Relaxed crystal structures

TiTc2Sb (Fm-3m), relaxed in r2SCAN+rVV10:
{"group": "Fm-3m", "cell": {"a": 6.283}, "sites": [["Ti", "4a", 0, 0, 0], ["Tc", "8c", 0.25, 0.25, 0.25], ["Sb", "4b", 0.5, 0.5, 0.5]]}

Ce2SbTe (P4/mmm), relaxed in r2SCAN+rVV10:
{"group": "P4/mmm", "cell": {"a": 4.551, "c": 6.432}, "sites": [["Ce", "1a", 0, 0, 0], ["Ce", "1d", 0.5, 0.5, 0.5], ["Sb", "1b", 0, 0, 0.5], ["Te", "1c", 0.5, 0.5, 0]]}
